Relaxed structures from a DFT study of Ti(N(CH3)2)2(NH2)Cp adsorbed on N/Ti-terminated TiN(100)

They can include metastable forms and reference structures, such as a clean host or a free molecule. Learned potentials proposed many of the starting structures, and made any amorphous part.

A slab (C9H19N63Ti61), relaxed in rev-vdW-DF2 with the first 60 atoms held:
152
Lattice="12.3329 0 0 -5.8037 10.882 0 0 0 25" pbc="T T F"
N 0.01 0 6
Ti 7.627 0.363 6
N 2.912 0.726 6
Ti 10.529 1.088 6
N 5.814 1.451 6
Ti 1.098 1.814 6
N 8.716 2.176 6
Ti 4 2.539 6
N -0.715 2.902 6
Ti 6.902 3.265 6
N 2.186 3.627 6
Ti 9.804 3.99 6
N 5.088 4.353 6
Ti 0.373 4.715 6
N 7.99 5.078 6
Ti 3.275 5.441 6
N -1.441 5.804 6
Ti 6.177 6.167 6
N 1.461 6.529 6
Ti -3.255 6.892 6
N 4.363 7.255 6
Ti -0.353 7.617 6
N 7.265 7.98 6
Ti 2.549 8.343 6
N -2.166 8.706 6
Ti 5.451 9.068 6
N 0.736 9.431 6
Ti -3.98 9.794 6
N 3.637 10.156 6
Ti -1.078 10.519 6
Ti 0.01 0 8.115
N 7.627 0.363 8.115
Ti 2.912 0.726 8.115
N 10.529 1.088 8.115
Ti 5.814 1.451 8.115
N 1.098 1.814 8.115
Ti 8.716 2.176 8.115
N 4 2.539 8.115
Ti -0.715 2.902 8.115
N 6.902 3.265 8.115
Ti 2.186 3.627 8.115
N 9.804 3.99 8.115
Ti 5.088 4.353 8.115
N 0.373 4.715 8.115
Ti 7.99 5.078 8.115
N 3.275 5.441 8.115
Ti -1.441 5.804 8.115
N 6.177 6.167 8.115
Ti 1.461 6.529 8.115
N -3.255 6.892 8.115
Ti 4.363 7.255 8.115
N -0.353 7.617 8.115
Ti 7.265 7.98 8.115
N 2.549 8.343 8.115
Ti -2.166 8.706 8.115
N 5.451 9.068 8.115
Ti 0.736 9.431 8.115
N -3.98 9.794 8.115
Ti 3.637 10.156 8.115
N -1.078 10.519 8.115
N 0.008 0.001 10.239
Ti 7.61 0.337 10.227
N 2.916 0.725 10.244
Ti 10.526 1.092 10.217
N 5.814 1.446 10.242
Ti 1.093 1.814 10.22
N 8.716 2.176 10.246
Ti 4.006 2.533 10.221
N -0.715 2.91 10.242
Ti 6.905 3.261 10.219
N 2.182 3.629 10.244
Ti 9.818 4.018 10.228
N 5.085 4.352 10.243
Ti 0.362 4.755 10.236
N 7.994 5.081 10.242
Ti 3.255 5.45 10.226
Ti 6.18 6.159 10.215
Ti -3.22 6.893 10.238
N 4.359 7.255 10.241
N 7.267 7.978 10.239
Ti 2.511 8.332 10.231
Ti 5.445 9.074 10.215
Ti -3.97 9.792 10.223
N 3.63 10.153 10.239
Ti -1.066 10.491 10.235
N -1.436 5.813 10.262
N 1.456 6.532 10.263
N -2.159 8.703 10.271
N 0.731 9.423 10.255
Ti -0.352 7.618 10.408
Ti 0.005 0 12.229
Ti 2.906 0.743 12.241
Ti 5.808 1.462 12.241
Ti 8.714 2.176 12.229
Ti -0.713 2.88 12.232
Ti 2.195 3.611 12.228
Ti 5.088 4.351 12.234
Ti 7.971 5.074 12.234
Ti 4.378 7.253 12.223
Ti 7.237 7.977 12.222
Ti 3.658 10.164 12.229
N 2.579 8.345 12.341
N -4.01 9.803 12.349
N -1.091 10.549 12.344
N 7.644 0.383 12.354
N 10.527 1.089 12.391
N 1.095 1.813 12.397
N 4 2.54 12.392
N 6.903 3.264 12.39
N 9.792 3.97 12.363
N 0.383 4.692 12.351
N 3.297 5.426 12.375
Ti -1.46 5.77 12.423
N 6.174 6.165 12.39
Ti 1.505 6.505 12.416
N -3.29 6.891 12.354
Ti -2.226 8.757 12.357
N 5.448 9.068 12.39
Ti 0.763 9.459 12.405
N -0.367 7.631 12.47
Ti -0.353 7.68 14.438
H -3.22 8.097 14.459
N -1.452 5.686 14.614
N 1.399 6.608 14.603
N 0.869 9.49 14.595
H 0.238 4.377 14.717
H 2.864 8.716 14.722
H -3.741 10.684 14.724
H 6.602 0.727 14.75
H 8.85 6.351 14.814
H -0.805 10.786 14.806
H 9.088 4.583 14.898
H -1.322 3.601 15.024
H 2.199 7.098 15.009
C -2.596 8.781 15.043
H 2.717 10.466 14.969
H 1.365 5.692 15.052
C 0.241 10.711 15.112
C -0.738 4.535 15.187
C -2.81 5.568 15.174
C 2.222 9.489 15.163
C -3.054 10.11 15.346
C -1.817 8.364 16.199
H 0.277 10.745 16.216
H -0.609 4.632 16.284
H -2.807 5.61 16.281
H 2.201 9.363 16.264
H -1.571 7.335 16.477
C -2.559 10.494 16.593
H 3.092 0.581 17.068
C -1.792 9.431 17.115
H -1.272 9.425 18.072

A slab (C9H19N63Ti61), relaxed in rev-vdW-DF2 with the first 60 atoms held:
152
Lattice="12.3329 0 0 -5.8037 10.882 0 0 0 25" pbc="T T F"
N 0.01 0 6
Ti 7.627 0.363 6
N 2.912 0.726 6
Ti 10.529 1.088 6
N 5.814 1.451 6
Ti 1.098 1.814 6
N 8.716 2.176 6
Ti 4 2.539 6
N -0.715 2.902 6
Ti 6.902 3.265 6
N 2.186 3.627 6
Ti 9.804 3.99 6
N 5.088 4.353 6
Ti 0.373 4.715 6
N 7.99 5.078 6
Ti 3.275 5.441 6
N -1.441 5.804 6
Ti 6.177 6.167 6
N 1.461 6.529 6
Ti -3.255 6.892 6
N 4.363 7.255 6
Ti -0.353 7.617 6
N 7.265 7.98 6
Ti 2.549 8.343 6
N -2.166 8.706 6
Ti 5.451 9.068 6
N 0.736 9.431 6
Ti -3.98 9.794 6
N 3.637 10.156 6
Ti -1.078 10.519 6
Ti 0.01 0 8.115
N 7.627 0.363 8.115
Ti 2.912 0.726 8.115
N 10.529 1.088 8.115
Ti 5.814 1.451 8.115
N 1.098 1.814 8.115
Ti 8.716 2.176 8.115
N 4 2.539 8.115
Ti -0.715 2.902 8.115
N 6.902 3.265 8.115
Ti 2.186 3.627 8.115
N 9.804 3.99 8.115
Ti 5.088 4.353 8.115
N 0.373 4.715 8.115
Ti 7.99 5.078 8.115
N 3.275 5.441 8.115
Ti -1.441 5.804 8.115
N 6.177 6.167 8.115
Ti 1.461 6.529 8.115
N -3.255 6.892 8.115
Ti 4.363 7.255 8.115
N -0.353 7.617 8.115
Ti 7.265 7.98 8.115
N 2.549 8.343 8.115
Ti -2.166 8.706 8.115
N 5.451 9.068 8.115
Ti 0.736 9.431 8.115
N -3.98 9.794 8.115
Ti 3.637 10.156 8.115
N -1.078 10.519 8.115
Ti 7.59 0.354 10.244
Ti 10.525 1.09 10.219
Ti 1.118 1.801 10.225
N 8.71 2.17 10.242
Ti 4.007 2.501 10.229
N -0.713 2.899 10.243
Ti 6.886 3.239 10.232
N 2.19 3.624 10.242
Ti 9.797 3.991 10.213
N 5.086 4.348 10.241
Ti 0.368 4.716 10.215
N 7.987 5.074 10.245
Ti 3.278 5.441 10.218
N -1.441 5.808 10.239
Ti 6.183 6.166 10.216
N 1.458 6.53 10.239
Ti -3.249 6.906 10.225
N 4.361 7.256 10.242
Ti -0.355 7.648 10.236
N 7.269 7.985 10.242
Ti 2.529 8.354 10.229
Ti 5.455 9.063 10.22
Ti -3.949 9.807 10.229
N 3.633 10.158 10.241
N -5.791 10.88 10.244
N 2.917 0.72 10.255
N 5.809 1.446 10.26
N -2.159 8.717 10.273
N 0.732 9.433 10.257
Ti -1.069 10.525 10.407
Ti 8.732 2.183 12.232
Ti -0.715 2.898 12.232
Ti 2.177 3.638 12.224
Ti 5.083 4.379 12.231
Ti 7.99 5.08 12.231
Ti -1.436 5.776 12.223
Ti 1.465 6.506 12.234
Ti 4.363 7.254 12.231
Ti 7.246 7.98 12.239
Ti 3.659 10.159 12.231
Ti -5.803 10.879 12.231
N 3.986 2.564 12.339
N -0.355 7.584 12.347
Ti -2.211 8.648 12.341
N -4.003 9.787 12.336
N 7.658 0.371 12.364
Ti 2.877 0.748 12.417
N 10.53 1.089 12.393
Ti 5.823 1.508 12.409
N 1.079 1.824 12.37
N 6.916 3.294 12.37
N 9.804 3.987 12.386
N 0.369 4.71 12.39
N 3.275 5.439 12.392
N 6.176 6.167 12.39
N -3.264 6.873 12.374
N 2.577 8.322 12.355
N 5.451 9.068 12.391
Ti 0.787 9.39 12.404
N -1.058 10.504 12.483
N 2.944 0.543 14.523
Ti -0.95 10.57 14.451
N 5.721 1.637 14.641
H -1.947 7.584 14.608
N 0.878 9.24 14.612
H 2.544 10.58 14.645
H 7.821 1.297 14.741
H 3.895 2.749 14.713
H 1.626 7.25 14.709
H -0.154 7.37 14.81
H 7.763 7.957 14.783
H -3.548 10.717 14.82
H 5.362 3.699 15.008
H 2.931 8.896 15.045
H 2.792 1.342 15.141
C 0.775 7.859 15.101
C -2.404 8.421 15.141
C 4.877 2.713 15.188
H 7.308 2.936 15.173
C 2.168 9.692 15.162
C 7.041 1.865 15.253
C -3.81 8.5 15.353
H 0.867 7.805 16.205
C -1.786 9.161 16.226
H 2.105 9.923 16.244
H 7.059 1.599 16.328
H 4.758 2.62 16.286
C -4.062 9.301 16.477
H -0.757 9.062 16.566
H -5.045 9.564 16.866
C -2.822 9.698 17.02
H -2.681 10.317 17.905

A slab (C9H19N63Ti61), relaxed in rev-vdW-DF2 with the first 60 atoms held:
152
Lattice="12.3329 0 0 -5.8037 10.882 0 0 0 25" pbc="T T F"
N 0.01 0 6
Ti 7.627 0.363 6
N 2.912 0.726 6
Ti 10.529 1.088 6
N 5.814 1.451 6
Ti 1.098 1.814 6
N 8.716 2.176 6
Ti 4 2.539 6
N -0.715 2.902 6
Ti 6.902 3.265 6
N 2.186 3.627 6
Ti 9.804 3.99 6
N 5.088 4.353 6
Ti 0.373 4.715 6
N 7.99 5.078 6
Ti 3.275 5.441 6
N -1.441 5.804 6
Ti 6.177 6.167 6
N 1.461 6.529 6
Ti -3.255 6.892 6
N 4.363 7.255 6
Ti -0.353 7.617 6
N 7.265 7.98 6
Ti 2.549 8.343 6
N -2.166 8.706 6
Ti 5.451 9.068 6
N 0.736 9.431 6
Ti -3.98 9.794 6
N 3.637 10.156 6
Ti -1.078 10.519 6
Ti 0.01 0 8.115
N 7.627 0.363 8.115
Ti 2.912 0.726 8.115
N 10.529 1.088 8.115
Ti 5.814 1.451 8.115
N 1.098 1.814 8.115
Ti 8.716 2.176 8.115
N 4 2.539 8.115
Ti -0.715 2.902 8.115
N 6.902 3.265 8.115
Ti 2.186 3.627 8.115
N 9.804 3.99 8.115
Ti 5.088 4.353 8.115
N 0.373 4.715 8.115
Ti 7.99 5.078 8.115
N 3.275 5.441 8.115
Ti -1.441 5.804 8.115
N 6.177 6.167 8.115
Ti 1.461 6.529 8.115
N -3.255 6.892 8.115
Ti 4.363 7.255 8.115
N -0.353 7.617 8.115
Ti 7.265 7.98 8.115
N 2.549 8.343 8.115
Ti -2.166 8.706 8.115
N 5.451 9.068 8.115
Ti 0.736 9.431 8.115
N -3.98 9.794 8.115
Ti 3.637 10.156 8.115
N -1.078 10.519 8.115
Ti 7.594 0.361 10.229
Ti 10.525 1.091 10.22
Ti 1.118 1.801 10.23
N 8.712 2.174 10.243
Ti 4.012 2.501 10.229
N -0.713 2.899 10.242
Ti 6.886 3.236 10.223
N 2.191 3.625 10.241
Ti 9.802 3.994 10.215
N 5.089 4.346 10.241
Ti 0.366 4.716 10.217
N 7.989 5.077 10.246
Ti 3.282 5.44 10.216
N -1.44 5.808 10.238
Ti 6.18 6.168 10.214
N 1.459 6.53 10.239
Ti -3.237 6.918 10.228
N 4.364 7.255 10.241
Ti -0.366 7.645 10.236
N 7.27 7.985 10.24
Ti 2.544 8.35 10.226
Ti 5.455 9.066 10.222
Ti -3.944 9.803 10.245
N 3.634 10.16 10.243
N -5.79 10.879 10.244
N 2.915 0.725 10.26
N 5.809 1.44 10.255
N -2.162 8.712 10.258
N 0.727 9.435 10.273
Ti -1.089 10.519 10.409
Ti 8.728 2.178 12.232
Ti -0.717 2.901 12.232
Ti 2.18 3.649 12.228
Ti 5.089 4.37 12.225
Ti 7.992 5.074 12.227
Ti -1.433 5.78 12.235
Ti 1.47 6.507 12.222
Ti 4.363 7.254 12.234
Ti 7.243 7.973 12.232
Ti 3.65 10.164 12.237
Ti 6.522 10.881 12.232
N 7.651 0.367 12.338
N 4 2.568 12.339
N -0.335 7.59 12.348
Ti 0.804 9.4 12.34
Ti 2.871 0.774 12.408
N 10.529 1.091 12.39
Ti 5.832 1.482 12.418
N 1.072 1.832 12.372
N 6.912 3.283 12.366
N 9.802 3.987 12.388
N 0.375 4.714 12.393
N 3.279 5.44 12.39
N 6.177 6.165 12.387
N -3.271 6.86 12.352
N 2.566 8.332 12.375
Ti -2.19 8.649 12.406
N 5.45 9.067 12.397
N -4.011 9.788 12.363
N -1.09 10.498 12.482
N 5.866 1.279 14.524
Ti -1.219 10.504 14.452
N 2.902 0.931 14.641
H 1.067 8.344 14.614
N -2.205 8.469 14.611
H -4.306 8.866 14.643
H 3.986 2.774 14.714
H -1.927 6.36 14.709
H -4.595 10.524 14.74
H 6.805 0.98 14.825
H -0.414 7.306 14.81
H 3.199 9.917 14.79
H 2.244 2.918 15.007
H 8.479 7.198 15.043
H 5.621 2.057 15.139
C -1.464 7.3 15.101
C 1.073 9.297 15.147
H 0.889 1.329 15.172
C 3.137 2.279 15.188
C -3.556 8.259 15.16
C 1.629 0.51 15.252
C 2.274 10.033 15.36
H -1.52 7.209 16.204
H -3.61 8.493 16.243
C 0.177 9.657 16.23
H 1.737 0.266 16.327
H 3.285 2.254 16.286
C 2.115 10.858 16.484
H -0.684 9.082 16.568
H 8.658 0.675 16.873
C 0.832 10.621 17.025
H 6.217 0.218 17.909

A slab (C9H19N63Ti61, net moment 0.2 μB), relaxed in rev-vdW-DF2 with the first 60 atoms held:
152
Lattice="12.3329 0 0 -5.8037 10.882 0 0 0 25" pbc="T T F"
N 0.01 0 6
Ti 7.627 0.363 6
N 2.912 0.726 6
Ti 10.529 1.088 6
N 5.814 1.451 6
Ti 1.098 1.814 6
N 8.716 2.176 6
Ti 4 2.539 6
N -0.715 2.902 6
Ti 6.902 3.265 6
N 2.186 3.627 6
Ti 9.804 3.99 6
N 5.088 4.353 6
Ti 0.373 4.715 6
N 7.99 5.078 6
Ti 3.275 5.441 6
N -1.441 5.804 6
Ti 6.177 6.167 6
N 1.461 6.529 6
Ti -3.255 6.892 6
N 4.363 7.255 6
Ti -0.353 7.617 6
N 7.265 7.98 6
Ti 2.549 8.343 6
N -2.166 8.706 6
Ti 5.451 9.068 6
N 0.736 9.431 6
Ti -3.98 9.794 6
N 3.637 10.156 6
Ti -1.078 10.519 6
Ti 0.01 0 8.115
N 7.627 0.363 8.115
Ti 2.912 0.726 8.115
N 10.529 1.088 8.115
Ti 5.814 1.451 8.115
N 1.098 1.814 8.115
Ti 8.716 2.176 8.115
N 4 2.539 8.115
Ti -0.715 2.902 8.115
N 6.902 3.265 8.115
Ti 2.186 3.627 8.115
N 9.804 3.99 8.115
Ti 5.088 4.353 8.115
N 0.373 4.715 8.115
Ti 7.99 5.078 8.115
N 3.275 5.441 8.115
Ti -1.441 5.804 8.115
N 6.177 6.167 8.115
Ti 1.461 6.529 8.115
N -3.255 6.892 8.115
Ti 4.363 7.255 8.115
N -0.353 7.617 8.115
Ti 7.265 7.98 8.115
N 2.549 8.343 8.115
Ti -2.166 8.706 8.115
N 5.451 9.068 8.115
Ti 0.736 9.431 8.115
N -3.98 9.794 8.115
Ti 3.637 10.156 8.115
N -1.078 10.519 8.115
Ti 7.648 0.356 10.216
N 2.904 0.721 10.244
Ti 10.527 1.06 10.233
N 5.813 1.454 10.241
Ti 1.095 1.805 10.225
N 8.716 2.179 10.238
Ti 3.991 2.547 10.216
N -0.715 2.895 10.245
Ti 6.894 3.274 10.215
N 2.192 3.634 10.247
Ti 9.81 3.991 10.213
N 5.092 4.365 10.25
Ti 0.385 4.707 10.21
N 7.985 5.082 10.231
Ti 3.295 5.468 10.243
N -1.438 5.802 10.231
N 1.467 6.534 10.239
Ti -3.272 6.902 10.198
Ti -0.352 7.614 10.216
Ti 2.592 8.348 10.228
N -2.167 8.707 10.23
N 0.738 9.43 10.232
Ti -4.007 9.768 10.244
N 3.64 10.152 10.236
Ti -1.089 10.527 10.21
Ti 6.171 6.215 10.257
N 4.369 7.26 10.278
N 7.258 7.984 10.299
N 6.532 10.867 10.291
Ti 5.435 9.054 10.427
Ti 2.929 0.731 12.233
Ti 5.813 1.456 12.228
Ti 8.711 2.197 12.221
Ti -0.723 2.916 12.235
Ti 2.183 3.624 12.236
Ti 5.09 4.345 12.242
Ti 8.003 5.048 12.222
Ti -1.431 5.802 12.215
Ti 1.446 6.522 12.228
N -3.199 6.863 12.248
Ti -2.134 8.712 12.226
Ti 0.708 9.434 12.205
Ti 0.033 0.039 12.312
N 7.586 0.393 12.327
N 2.513 8.338 12.317
N 10.515 1.125 12.384
N 1.1 1.817 12.41
N 3.999 2.543 12.388
N 6.9 3.265 12.392
N 9.809 3.993 12.381
N 0.377 4.713 12.387
N 3.262 5.422 12.379
N 6.189 6.15 12.399
N -0.345 7.617 12.383
N -3.957 9.801 12.378
Ti 3.586 10.195 12.355
N -1.077 10.527 12.388
Ti 4.343 7.255 12.456
Ti 7.358 7.922 12.508
N 5.456 9.084 12.601
N 3.265 10.103 14.438
H 7.437 5.502 14.537
N 7.97 7.565 14.491
H -2.262 7.912 14.488
H 9.208 5.835 14.631
H 2.029 7.766 14.633
Ti 5.085 9.194 14.639
N 4.115 7.305 14.702
H -3.289 9.381 14.71
H 2.428 9.565 14.678
H 8.941 0.149 14.843
C 8.195 6.205 14.932
C -3.215 8.315 14.947
H 2.419 6.07 15.012
H 4.683 5.278 15.062
C 2.738 7.122 15.17
H -4.621 10.704 15.2
H 5.979 6.503 15.257
H 11.284 1.309 15.364
C 4.919 6.308 15.413
C -5.526 10.421 15.729
C 11.444 0.345 15.845
H 8.163 6.102 16.04
H -3.032 8.215 16.038
H 2.646 7.329 16.255
H 4.715 6.332 16.502
C 6.597 9.245 16.503
H 7.287 8.423 16.633
C 4.73 10.552 16.695
H 9.541 0.013 16.973
C 5.308 9.324 17.085
H 4.85 8.575 17.726
